Relaxed structures from a DFT study of one W atom on free-standing graphene with a six-atom hole (one ring) whose 6 rim atoms each carry one F

They can include metastable forms and reference structures, such as a clean host or a free molecule. Learned potentials proposed many of the starting structures, and made any amorphous part.

A slab (C66F6W), relaxed in r2SCAN+rVV10:
73
Lattice="14.7285 0 0 -7.3642 12.7552 0 0 0 14" pbc="T T F"
F 5.349 11.331 5.235
F 12.739 1.507 5.334
C 4.86 11.266 6.57
C 12.238 1.508 6.676
F 1.562 0.744 6.845
C 11.019 0.741 6.946
C 3.658 12.032 6.913
C 4.889 9.886 7.074
C 12.242 2.872 7.211
C 3.681 9.198 7.247
C 2.449 11.328 7.215
C 9.813 1.435 7.281
C 6.117 9.202 7.312
C 2.447 9.917 7.251
F 7.34 11.224 7.333
C 8.601 0.714 7.407
C 2.568 1.43 7.408
C 9.806 2.844 7.37
C -1.265 3.567 7.395
C 11.035 3.563 7.353
C -1.242 4.985 7.404
C -2.471 5.69 7.432
C -0.006 5.669 7.434
C -0.002 7.09 7.431
C 2.449 7.073 7.438
C 1.222 7.79 7.404
C 3.676 7.782 7.415
C 1.226 9.209 7.361
C 7.349 9.838 7.448
C 0.006 9.918 7.422
C 0.014 11.338 7.443
C 1.236 12.046 7.361
C 1.204 3.516 7.522
C 8.589 3.551 7.522
C 1.214 4.948 7.452
C 11.036 4.981 7.475
C 2.446 5.656 7.49
C -2.465 7.106 7.469
C 4.898 7.077 7.49
C -3.688 7.811 7.543
C -1.228 7.801 7.453
C 6.125 7.787 7.484
C -1.219 9.211 7.483
C 6.165 0.707 7.638
C 7.383 1.42 7.559
C 2.459 2.808 7.557
C 7.37 2.841 7.587
C -0.048 2.928 7.609
C 6.145 3.549 7.642
C 3.676 4.952 7.595
C 6.136 4.961 7.62
C 8.584 4.97 7.58
C 4.901 5.661 7.586
C 7.361 5.672 7.609
C 9.811 5.687 7.561
C 7.357 7.096 7.589
C 9.811 7.101 7.6
C 8.58 7.806 7.633
C -3.678 9.228 7.609
C -2.443 9.92 7.573
C -2.425 11.332 7.606
C -1.203 12.05 7.55
C 3.726 0.709 7.687
C 4.941 1.423 7.713
C 4.919 2.837 7.678
C 3.684 3.532 7.657
C 8.574 9.236 7.676
C -4.898 9.941 7.805
C -3.632 12.038 7.775
W 5.609 12.722 7.753
F -0.152 1.623 8.105
C -4.772 11.298 8.084
F -5.738 11.939 8.765

A slab (C66F6W), relaxed in r2SCAN+rVV10:
73
Lattice="14.7285 0 0 -7.3642 12.7552 0 0 0 14" pbc="T T F"
F 1.447 0.869 5.646
F 13.279 0.87 5.649
F 7.361 11.041 5.593
C 7.362 9.824 6.139
C 2.529 1.458 6.154
C 12.197 1.459 6.157
C -1.223 7.799 6.232
C 1.221 7.799 6.234
C -1.223 9.211 6.193
C 1.221 9.211 6.196
C -2.452 9.918 6.215
C -0.001 9.921 6.183
C 2.45 9.918 6.221
C -2.451 11.331 6.237
C -0.001 11.343 6.211
C 2.449 11.331 6.242
C 3.685 0.713 6.347
C 2.473 2.838 6.349
C -1.254 4.952 6.35
C 1.251 4.952 6.346
C -2.479 5.674 6.303
C 2.476 5.673 6.302
C -2.464 7.085 6.259
C -0.001 7.109 6.295
C 2.461 7.084 6.262
C -3.683 7.787 6.281
C 3.68 7.787 6.287
C -3.675 9.209 6.251
C 3.672 9.209 6.26
C -1.224 12.049 6.254
C 1.223 12.049 6.257
C 6.139 0.706 6.378
C 8.588 0.706 6.38
C 11.042 0.713 6.351
C 4.914 1.421 6.42
C 7.363 1.414 6.417
C 9.813 1.422 6.423
C 4.917 2.834 6.433
C 9.809 2.834 6.434
C 12.252 2.839 6.352
C 1.25 3.55 6.449
C 3.699 3.547 6.412
C 11.026 3.548 6.414
C 3.693 4.964 6.389
C 11.032 4.964 6.389
C 4.916 5.672 6.432
C 9.809 5.672 6.43
C 4.908 7.081 6.404
C 9.818 7.082 6.4
C 6.138 7.786 6.44
C 8.587 7.786 6.437
C 6.137 9.198 6.356
C 8.588 9.198 6.352
C -4.895 9.911 6.377
C 4.893 9.911 6.385
C -3.673 12.033 6.371
C 3.672 12.034 6.378
C 7.363 2.834 6.461
C 6.143 3.545 6.46
C 8.583 3.545 6.46
C -1.254 3.551 6.454
C 6.141 4.957 6.469
C 8.584 4.957 6.467
C -0.001 5.679 6.454
C 7.363 5.663 6.471
C 7.363 7.079 6.455
C -4.816 11.279 6.625
C 4.814 11.28 6.631
C -0.001 3 6.972
F -5.843 11.867 7.237
F 5.842 11.868 7.242
F 0 1.725 7.427
W 0.012 4.605 8.407

A slab (C66F6W, net moment 2 μB), relaxed in r2SCAN+rVV10:
73
Lattice="14.7285 0 0 -7.3642 12.7552 0 0 0 14" pbc="T T F"
F 1.506 0.895 5.472
F 13.223 0.88 5.504
F 7.329 10.955 5.51
C 2.547 1.501 6.042
C 12.185 1.5 6.065
C -1.222 5.003 6.21
C 1.232 5.005 6.216
C 0.004 5.71 6.195
C -2.452 7.118 6.24
C 0.005 7.127 6.179
C -1.221 7.83 6.183
C 1.23 7.833 6.203
C -1.218 9.244 6.181
C 1.226 9.245 6.205
C -2.446 9.952 6.235
C 0.003 9.954 6.171
C -2.443 11.365 6.229
C 0 11.375 6.204
C -1.221 12.083 6.238
C 3.697 0.754 6.278
C 11.03 0.754 6.302
C 2.47 2.874 6.276
C 12.263 2.871 6.285
C -1.222 3.589 6.307
C 1.23 3.592 6.307
C -2.455 5.707 6.259
C 2.464 5.707 6.273
C 2.463 7.124 6.271
C -3.677 7.825 6.336
C -3.666 9.243 6.332
C 2.452 9.955 6.287
C 2.445 11.369 6.277
C -3.666 12.075 6.337
C 1.221 12.087 6.258
C 6.142 0.742 6.36
C 8.585 0.742 6.369
C 4.918 1.459 6.386
C 7.362 1.451 6.406
C 9.809 1.461 6.395
C 4.916 2.871 6.418
C 9.815 2.874 6.422
C 3.692 3.578 6.395
C 11.039 3.579 6.4
C 3.684 4.997 6.393
C 11.048 4.999 6.387
C 3.682 7.827 6.389
C 3.671 9.248 6.407
C 3.661 12.08 6.389
C 7.364 2.871 6.458
C 0.003 2.97 6.534
C 6.143 3.579 6.463
C 8.587 3.584 6.462
C 6.139 4.992 6.496
C 8.591 4.993 6.492
C 4.91 5.699 6.466
C 7.364 5.7 6.518
C 9.825 5.703 6.459
C 4.909 7.113 6.495
C 9.828 7.119 6.463
C -4.881 9.948 6.515
C 7.368 9.981 6.488
C 7.358 7.113 6.561
C 6.132 7.806 6.606
C 8.601 7.827 6.551
C 8.609 9.235 6.576
C 4.877 9.958 6.63
C -4.797 11.337 6.636
C 4.789 11.338 6.716
C 6.136 9.239 6.758
F 0.007 1.766 7.111
F -5.833 11.992 7.194
F 5.831 12.01 7.264
W 7.184 10.066 8.528

A slab (C66F6W), relaxed in r2SCAN+rVV10:
73
Lattice="14.7285 0 0 -7.3642 12.7552 0 0 0 14" pbc="T T F"
F 7.246 10.797 5.025
F 13.263 0.885 5.425
F 1.465 0.827 5.628
C 12.207 1.466 5.992
C 2.547 1.46 6.087
C 0.02 7.082 6.14
C -1.207 7.787 6.125
C -1.206 9.203 6.128
C 1.239 9.204 6.147
C 0.02 9.913 6.128
C 3.72 0.71 6.219
C 11.059 0.716 6.213
C 12.278 2.839 6.237
C -1.207 4.959 6.18
C 1.242 4.958 6.211
C -2.439 5.658 6.188
C 0.019 5.666 6.172
C 2.474 5.663 6.241
C -2.431 7.071 6.15
C 2.47 7.074 6.209
C -3.654 7.771 6.188
C 1.243 7.786 6.154
C -3.636 9.179 6.186
C 8.626 9.19 6.216
C -4.864 9.886 6.211
C -2.431 9.906 6.161
C 2.466 9.912 6.188
C 7.389 9.969 6.171
C -2.44 11.338 6.169
C 0.018 11.335 6.159
C 2.463 11.324 6.174
C -3.657 12.044 6.23
C -1.207 12.046 6.192
C 1.241 12.041 6.191
C 6.162 0.703 6.293
C 8.608 0.704 6.302
C 4.942 1.419 6.317
C 7.389 1.413 6.34
C 9.833 1.419 6.324
C 2.48 2.826 6.308
C 9.832 2.832 6.346
C 1.236 3.545 6.341
C 11.056 3.54 6.328
C -1.212 3.552 6.295
C 11.066 4.957 6.3
C 9.838 5.659 6.329
C 9.841 7.07 6.28
C 3.698 7.784 6.273
C 8.614 7.77 6.314
C 3.687 9.199 6.264
C 3.692 12.034 6.26
C 4.934 2.835 6.371
C 7.385 2.833 6.385
C 3.71 3.539 6.378
C 6.161 3.546 6.398
C 8.605 3.54 6.379
C 3.703 4.959 6.356
C 6.158 4.957 6.413
C 8.609 4.956 6.379
C 4.927 5.668 6.39
C 7.385 5.667 6.395
C 4.924 7.087 6.369
C 7.391 7.08 6.368
C 6.156 7.809 6.388
C 6.147 9.208 6.384
C 4.912 9.901 6.397
C -4.85 11.299 6.439
C 4.825 11.293 6.523
C 0.008 2.934 6.568
F 5.887 11.938 7.037
F -0.026 1.748 7.181
W -6.317 10.997 7.673
F 7.712 12.137 8.975

A slab (C66F6W), relaxed in r2SCAN+rVV10:
73
Lattice="14.7285 0 0 -7.3642 12.7552 0 0 0 14" pbc="T T F"
F 7.316 11.828 5.208
F 1.454 0.941 6.049
F 13.213 0.839 6.177
C 2.579 1.494 6.614
C 3.7 0.687 6.747
C -3.702 11.999 6.739
C 12.174 1.449 6.77
C 0.017 7.072 6.848
C -1.209 7.77 6.841
C -1.212 9.185 6.821
C -2.441 9.887 6.815
C 0.011 9.895 6.837
C -4.91 11.257 6.803
C -2.462 11.31 6.794
C 4.919 1.396 6.941
C 2.489 2.841 6.896
C -1.209 4.946 6.877
C 1.245 4.96 6.871
C -2.441 5.64 6.925
C 0.017 5.656 6.86
C 2.479 5.661 6.928
C -2.434 7.049 6.894
C 2.476 7.073 6.928
C 1.244 7.777 6.871
C -3.651 9.158 6.883
C 1.237 9.19 6.88
C -4.866 9.849 6.923
C -0.003 11.316 6.868
C -1.231 12.022 6.862
C 1.218 12.025 6.936
C 6.14 0.681 6.963
C 11.03 0.698 7.007
C 4.923 2.814 7.029
C 12.27 2.819 6.977
C -1.215 3.536 6.976
C 1.243 3.55 6.953
C 3.713 3.539 7.024
C 3.704 4.957 7.045
C -3.656 7.743 6.951
C 3.703 7.777 7.03
C 2.464 9.897 6.957
C 2.44 11.309 6.954
W 7.897 11.827 7.001
C 8.584 0.684 7.051
C 7.364 1.391 7.057
C 9.808 1.401 7.097
C 7.37 2.812 7.115
C 9.82 2.813 7.112
C 6.15 3.523 7.11
C 8.593 3.521 7.136
C 11.048 3.518 7.088
C 11.063 4.933 7.055
C 9.839 5.632 7.103
C 4.928 5.659 7.124
C 9.85 7.038 7.062
C 4.93 7.077 7.135
C 8.622 7.741 7.137
C 8.632 9.139 7.104
C 3.694 9.193 7.052
C 3.658 12.019 7.074
C 0.019 2.934 7.182
C 6.151 4.937 7.158
C 8.603 4.932 7.154
C 7.378 5.642 7.181
C 7.384 7.057 7.197
C 6.163 7.786 7.214
C 4.918 9.895 7.248
C 7.434 9.883 7.216
C 6.185 9.206 7.269
C 4.777 11.271 7.365
F 0.024 1.73 7.777
F 5.815 11.978 7.928
F -6.557 12.349 8.792

A slab (C66F6), relaxed in r2SCAN+rVV10:
72
Lattice="14.7285 0 0 -7.3642 12.7552 0 0 0 14" pbc="T T F"
F 5.617 11.76 5.466
C 4.734 11.249 6.323
C 4.871 9.905 6.707
C 3.639 12.039 6.71
C 11.023 0.722 6.87
F 1.427 0.837 6.933
F 13.353 0.812 6.926
C 6.127 9.202 6.865
F 7.369 11.174 6.922
C 12.199 1.46 7.03
C 3.66 9.213 6.979
C 2.434 9.921 7.015
C 7.354 9.851 7.025
C 2.434 11.336 6.98
C 8.575 0.713 7.139
C 9.802 1.424 7.065
C 4.895 7.086 7.135
C 3.669 7.797 7.118
C 6.124 7.793 7.059
C 1.209 9.213 7.118
C 1.212 12.052 7.12
C 9.806 2.836 7.189
C 11.028 3.545 7.249
C -2.471 5.673 7.224
C -2.47 7.089 7.197
C -0.014 7.095 7.207
C 2.444 7.092 7.191
C 7.349 7.091 7.184
C -3.696 7.796 7.221
C -1.239 7.8 7.193
C 1.211 7.8 7.168
C 8.574 7.795 7.244
C -1.236 9.213 7.206
C -0.014 9.922 7.168
C -0.011 11.343 7.191
C 7.356 1.42 7.279
C 7.355 2.842 7.296
C 12.252 2.831 7.296
C 8.577 3.548 7.254
C -1.237 4.968 7.287
C 1.213 4.977 7.335
C 6.129 4.965 7.294
C 8.576 4.963 7.269
C 11.031 4.966 7.258
C -0.013 5.678 7.279
C 2.448 5.68 7.288
C 4.898 5.678 7.276
C 7.352 5.671 7.251
C 9.807 5.673 7.258
C 9.807 7.087 7.256
C -3.691 9.217 7.282
C 8.567 9.211 7.291
C -2.464 9.922 7.276
C -2.458 11.335 7.333
C -1.232 12.053 7.288
C 6.136 0.712 7.373
C 2.517 1.466 7.371
C 4.906 2.844 7.447
C 6.132 3.552 7.351
C 3.675 4.975 7.372
C 3.685 0.717 7.519
C 4.912 1.428 7.487
C 2.454 2.851 7.52
C -1.242 3.558 7.466
C 1.212 3.575 7.541
C 3.683 3.557 7.488
C -4.914 9.918 7.461
C -3.673 12.035 7.538
C -0.02 2.977 7.816
C -4.807 11.266 7.812
F -0.023 1.854 8.534
F -5.781 11.824 8.531
